Relaxed crystal structures

Bi2ZnFe2O8(OH)2 (P21/c), relaxed in r2SCAN+U:
{"group": "P2_1/c", "cell": {"a": 6.88, "b": 7.963, "c": 9.802, "beta": 129.36}, "sites": [["Zn", "2a", 0, 0, 0], ["Fe", "4e", 0.5042, 0.1399, 0.7576], ["H", "4e", 0.4318, 0.124, 0.0694], ["Bi", "4e", 0.0508, 0.608, 0.8631], ["O", "4e", 0.2151, 0.5854, 0.7502], ["O", "4e", 0.1766, 0.0989, 0.5193], ["O", "4e", 0.3092, 0.1531, 0.8414], ["O", "4e", 0.1984, 0.6679, 0.4836], ["O", "4e", 0.4449, 0.1193, 0.1752]]}

HgFe2(AsO4)2(OH)2 (P21/c), relaxed in r2SCAN+U:
{"group": "P2_1/c", "cell": {"a": 6.652, "b": 7.602, "c": 9.847, "beta": 126.98}, "sites": [["Hg", "2a", 0, 0, 0], ["Fe", "4e", 0.4406, 0.1399, 0.7333], ["H", "4e", 0.5003, 0.1258, 0.0886], ["As", "4e", 0.1567, 0.6205, 0.8886], ["O", "4e", 0.2322, 0.6026, 0.7505], ["O", "4e", 0.2288, 0.0678, 0.4958], ["O", "4e", 0.1521, 0.1669, 0.7351], ["O", "4e", 0.323, 0.7039, 0.5119], ["O", "4e", 0.4587, 0.1115, 0.1676]]}

CdFe2(AsO4)2(OH)2 (P21/c), relaxed in r2SCAN+U:
{"group": "P2_1/c", "cell": {"a": 6.614, "b": 7.677, "c": 9.985, "beta": 128.41}, "sites": [["Cd", "2a", 0, 0, 0], ["Fe", "4e", 0.4519, 0.1379, 0.7305], ["H", "4e", 0.4527, 0.1191, 0.0716], ["As", "4e", 0.1358, 0.6207, 0.8841], ["O", "4e", 0.234, 0.6086, 0.7632], ["O", "4e", 0.2137, 0.0642, 0.4954], ["O", "4e", 0.186, 0.15, 0.7575], ["O", "4e", 0.2725, 0.7008, 0.5111], ["O", "4e", 0.4225, 0.1119, 0.1551]]}

ZnFe2Sb2O8(OH)2 (P21/c), relaxed in r2SCAN+U:
{"group": "P2_1/c", "cell": {"a": 6.895, "b": 7.869, "c": 10.039, "beta": 131.53}, "sites": [["Zn", "2a", 0, 0, 0], ["Fe", "4e", 0.4836, 0.137, 0.7468], ["H", "4e", 0.4058, 0.1222, 0.06], ["Sb", "4e", 0.082, 0.616, 0.8618], ["O", "4e", 0.2147, 0.6002, 0.7481], ["O", "4e", 0.1924, 0.0784, 0.5027], ["O", "4e", 0.2778, 0.1374, 0.8172], ["O", "4e", 0.2052, 0.6788, 0.4904], ["O", "4e", 0.4054, 0.1182, 0.1573]]}
